Relaxed crystal structures

LiV2O5 (C2/m), relaxed in r2SCAN+U:
{"group": "C2/m", "cell": {"a": 11.841, "b": 3.608, "c": 8.477, "beta": 92.76}, "sites": [["Li", "4i", 0.348, 0, 0.0067], ["V", "4i", 0.226, 0, 0.3303], ["V", "4i", 0.9302, 0, 0.3274], ["O", "4i", 0.3934, 0, 0.3595], ["O", "4i", 0.0725, 0, 0.3857], ["O", "4i", 0.7616, 0, 0.3848], ["O", "4i", 0.9263, 0, 0.1353], ["O", "4i", 0.2108, 0, 0.1349]]}

NaV2O4 (P21/m), relaxed in r2SCAN+U:
{"group": "P2_1/m", "cell": {"a": 4.948, "b": 5.982, "c": 5.831, "beta": 105.17}, "sites": [["Na", "2e", 0.6873, 0.25, 0.5017], ["V", "2a", 0, 0, 0], ["V", "2e", 0.4769, 0.25, -0.0197], ["O", "4f", 0.3943, 0.0062, 0.1858], ["O", "2e", 0.8697, 0.25, 0.1645], ["O", "2e", 0.1139, 0.25, 0.8039]]}

VO2 (C2/m), relaxed in r2SCAN+U:
{"group": "C2/m", "cell": {"a": 13.848, "b": 3.007, "c": 13.558, "beta": 119.08}, "sites": [["V", "4i", 0.3185, 0, 0.1038], ["V", "4i", 0.9018, 0, 0.3127], ["V", "4i", 0.3449, 0, 0.5106], ["O", "4i", 0.8327, 0, 0.0224], ["O", "4i", 0.7793, 0, 0.1797], ["O", "4i", 0.4413, 0, 0.2358], ["O", "4i", 0.377, 0, 0.3853], ["O", "4i", 0.0598, 0, 0.4201], ["O", "4i", 0.7371, 0, 0.4221]]}

Rb2V5O10 (P1), relaxed in r2SCAN+U:
{"group": "P1", "cell": {"a": 4.949, "b": 7.958, "c": 6.929, "alpha": 98.01, "beta": 98.2, "gamma": 108.15}, "sites": [["Rb", "1a", 0.427, 0.234, 0.5], ["Rb", "1a", 0.6369, 0.7202, 0.4974], ["V", "1a", 0.012, -0.0145, -0.0082], ["V", "1a", 0.2331, 0.3813, 1.0024], ["V", "1a", 0.416, 0.7816, -0.0084], ["V", "1a", 0.6303, 0.187, 0.0086], ["V", "1a", 0.8427, 0.5937, 0.0105], ["O", "1a", 0.39, 0.0067, 0.1403], ["O", "1a", 0.5921, 0.42, 0.16], ["O", "1a", 0.804, 0.8157, 0.1452], ["O", "1a", 1.0104, 0.2093, 0.1528], ["O", "1a", 0.1923, 0.6093, 0.1543], ["O", "1a", 0.6618, -0.0401, 0.8421], ["O", "1a", 0.46, 0.554, 0.8552], ["O", "1a", 0.2507, 0.1628, 0.8524], ["O", "1a", 0.0401, 0.756, 0.8458], ["O", "1a", 0.8641, 0.3633, 0.8627]]}

KV3O6 (P-1), relaxed in r2SCAN+U:
{"group": "P-1", "cell": {"a": 4.931, "b": 5.15, "c": 6.598, "alpha": 97.81, "beta": 96.53, "gamma": 118.37}, "sites": [["K", "1a", 0, 0, 0], ["V", "1h", 0.5, 0.5, 0.5], ["V", "2i", 0.1691, 0.8263, 0.5015], ["O", "2i", 0.1115, 0.4485, 0.3419], ["O", "2i", 0.2011, 0.2116, 0.651], ["O", "2i", 0.457, 0.1056, 0.342]]}

RbV3O6 (P-1), relaxed in r2SCAN+U:
{"group": "P-1", "cell": {"a": 4.935, "b": 5.158, "c": 6.915, "alpha": 97.54, "beta": 95.96, "gamma": 118.41}, "sites": [["Rb", "1a", 0, 0, 0], ["V", "1h", 0.5, 0.5, 0.5], ["V", "2i", 0.169, 0.8263, 0.5014], ["O", "2i", 0.1151, 0.4523, 0.3498], ["O", "2i", 0.1983, 0.2098, 0.6431], ["O", "2i", 0.4611, 0.1081, 0.3497]]}

RbV3O6 (P21/c), relaxed in r2SCAN+U:
{"group": "P2_1/c", "cell": {"a": 7.012, "b": 8.702, "c": 5.146, "beta": 104.99}, "sites": [["Rb", "2d", 0.5, 0, 0.5], ["V", "2a", 0, 0, 0], ["V", "4e", -0.0129, 0.1669, 0.4689], ["O", "4e", 0.1495, 0.9969, 0.703], ["O", "4e", 0.1427, 0.3243, 0.7032], ["O", "4e", 0.1497, 0.6648, 0.7332]]}

RbV3O6 (P21/m), relaxed in r2SCAN+U:
{"group": "P2_1/m", "cell": {"a": 4.935, "b": 13.456, "c": 5.157, "beta": 118.41}, "sites": [["Rb", "2e", 0.3494, 0.25, 0.344], ["V", "2a", 0, 0, 0], ["V", "4f", 0.6685, 0.0007, 0.3259], ["O", "4f", 0.3397, 0.0751, 0.0007], ["O", "4f", 0.6552, 0.0716, 0.665], ["O", "4f", 0.9936, 0.0751, 0.3449]]}

AgVO3 (Pnma), relaxed in r2SCAN+U:
{"group": "Pnma", "cell": {"a": 14.469, "b": 3.614, "c": 5.529}, "sites": [["Ag", "4c", 0.1779, 0.75, 0.4429], ["V", "4c", 0.086, 0.25, -0.0425], ["O", "4c", 0.1308, 0.25, 0.6822], ["O", "4c", 0.1718, 0.25, 0.162], ["O", "4c", 0.95, 0.25, 0.0168]]}

RbV3O6 (P-1), relaxed in r2SCAN+U:
{"group": "P-1", "cell": {"a": 4.936, "b": 9.061, "c": 6.955, "alpha": 102.47, "beta": 96.34, "gamma": 89.95}, "sites": [["Rb", "2i", 0.258, 0.2434, 0.5069], ["V", "1a", 0, 0, 0], ["V", "1e", 0.5, 0.5, 0], ["V", "2i", 0.5132, 0.1648, 0.009], ["V", "2i", 0.0113, 0.3388, 0.0115], ["O", "2i", 0.3618, 0.0211, 0.1497], ["O", "2i", 0.8616, 0.5294, 0.1488], ["O", "2i", 0.8439, 0.8526, 0.136], ["O", "2i", 0.345, 0.6927, 0.1372], ["O", "2i", 0.8467, 0.1957, 0.158], ["O", "2i", 0.3458, 0.3559, 0.1571]]}
